Relaxed structures: R32 Ni3S2(10-11) on P63/mmc Ru(10-10)

3 cells of Ni3S2(10-11) on 4 of Ru(10-10), with [1-210] along [1-210]; the film is strained by −0.4% and −4.6% in the plane and +2.9% along its normal. The learned potential PET-MAD placed the film on the substrate, for up to three pairs of terminations. DFT then relaxed up to 6 Å on each side of the interface, with the rest of the substrate held and the rest of the film rigid, and the same atoms of each slab alone.

The interface (27 Ni, 40 Ru and 18 S atoms), relaxed in r2SCAN+rVV10:
85
Lattice="-5.3983 0 0 -2.6992 -8.5338 0 0 0 35.84" pbc="T T F"
Ru -5.397 -5.338 6.87
Ru -2.698 -5.338 6.87
Ru -5.397 -1.071 6.87
Ru -2.698 -1.071 6.87
Ru -6.746 -7.471 7.532
Ru -4.047 -7.471 7.532
Ru -4.047 -3.204 7.532
Ru -1.348 -3.204 7.532
Ru -6.749 -5.335 9.055
Ru -4.05 -5.335 9.055
Ru -4.05 -1.068 9.055
Ru -1.35 -1.068 9.055
Ru -5.399 -7.469 9.825
Ru -2.699 -7.469 9.825
Ru -5.399 -3.202 9.825
Ru -2.699 -3.202 9.825
Ru -5.399 -5.334 11.409
Ru -2.7 -5.334 11.409
Ru -5.399 -1.067 11.409
Ru -2.7 -1.067 11.409
Ru -6.75 -7.461 12.166
Ru -4.047 -7.463 12.181
Ru -4.043 -3.204 12.164
Ru -1.347 -3.203 12.182
Ru -4.04 -1.069 13.738
Ru -6.739 -5.338 13.781
Ru -4.05 -5.327 13.765
Ru -1.332 -1.067 13.755
Ru -5.405 -7.461 14.506
Ru -2.686 -7.449 14.487
Ru -5.379 -3.197 14.504
Ru -2.704 -3.206 14.506
Ru -5.371 -5.308 16.044
Ru -2.729 -1.065 15.978
Ru -5.344 -1.027 16.019
Ru -2.682 -5.341 16.092
Ru -4.067 -7.555 16.732
Ru -1.318 -3.097 16.732
Ru -6.712 -7.449 16.864
Ru -3.988 -3.19 16.89
S -2.494 -4.544 18.399
S -5.43 -1.937 18.46
Ni -3.425 -1.002 18.459
S -5.298 -7.46 18.699
Ni -3.088 -6.591 18.705
Ni -5.811 -4.108 18.747
Ni -1.131 -0.352 19.504
Ni -3.724 -3.21 19.596
Ni -6.434 -6.085 19.872
Ni -5.921 -8.287 20.731
S -2.561 -7.46 20.743
Ni -5.84 -2.477 20.703
S -2.511 -1.789 20.685
Ni -3.14 -5.321 20.804
S -5.155 -4.599 20.782
S -5.209 -7.551 22.767
Ni -3.161 -6.796 22.782
S -2.486 -4.671 22.793
Ni -5.849 -3.919 22.776
S -5.193 -1.826 22.762
Ni -3.138 -1.124 22.762
Ni -6.464 -6.08 23.818
Ni -3.765 -3.235 23.818
Ni -1.066 -0.391 23.818
S -2.499 -7.476 24.85
S -5.198 -4.632 24.85
S -2.499 -1.787 24.85
Ni -5.851 -8.208 24.867
Ni -3.152 -5.364 24.867
Ni -5.851 -2.519 24.867
S -5.204 -7.532 26.895
Ni -3.138 -6.834 26.862
S -2.505 -4.688 26.895
Ni -5.837 -3.99 26.862
S -5.204 -1.843 26.895
Ni -3.138 -1.145 26.862
Ni -6.481 -6.058 27.967
Ni -3.781 -3.213 27.967
Ni -1.082 -0.369 27.967
Ni -5.979 -8.241 28.856
Ni -3.28 -5.396 28.856
Ni -5.979 -2.551 28.856
S -2.539 -7.409 29.03
S -5.239 -4.564 29.03
S -2.539 -1.72 29.03

The strained slab of R32 Ni3S2(10-11) alone (27 Ni and 18 S atoms), relaxed in r2SCAN+rVV10:
45
Lattice="-5.3983 0 0 -2.6992 -8.5338 0 0 0 24" pbc="T T F"
S -5.184 -7.59 6.774
S -2.485 -4.745 6.774
S -5.184 -1.901 6.774
Ni -3.225 -6.752 6.959
Ni -5.924 -3.907 6.959
Ni -3.225 -1.063 6.959
Ni -6.428 -6.1 7.856
Ni -3.729 -3.255 7.856
Ni -1.03 -0.411 7.856
S -2.447 -7.485 8.917
S -5.146 -4.641 8.917
S -2.447 -1.796 8.917
Ni -5.786 -8.186 8.957
Ni -3.087 -5.342 8.957
Ni -5.786 -2.497 8.957
Ni -3.096 -6.791 10.948
Ni -5.796 -3.946 10.948
Ni -3.096 -1.102 10.948
S -5.141 -7.529 10.969
S -2.442 -4.684 10.969
S -5.141 -1.84 10.969
Ni -6.411 -6.084 12.003
Ni -3.712 -3.24 12.003
Ni -1.012 -0.395 12.003
S -2.445 -7.481 13.035
S -5.144 -4.636 13.035
S -2.445 -1.792 13.035
Ni -5.797 -8.213 13.052
Ni -3.098 -5.368 13.052
Ni -5.798 -2.523 13.052
Ni -3.085 -6.839 15.046
Ni -5.784 -3.994 15.046
Ni -3.085 -1.15 15.046
S -5.15 -7.537 15.08
S -2.451 -4.692 15.08
S -5.15 -1.847 15.08
Ni -6.427 -6.062 16.151
Ni -3.728 -3.218 16.151
Ni -1.029 -0.373 16.151
Ni -5.926 -8.245 17.041
Ni -3.227 -5.4 17.041
Ni -5.926 -2.556 17.041
S -2.486 -7.413 17.215
S -5.185 -4.569 17.215
S -2.486 -1.724 17.215
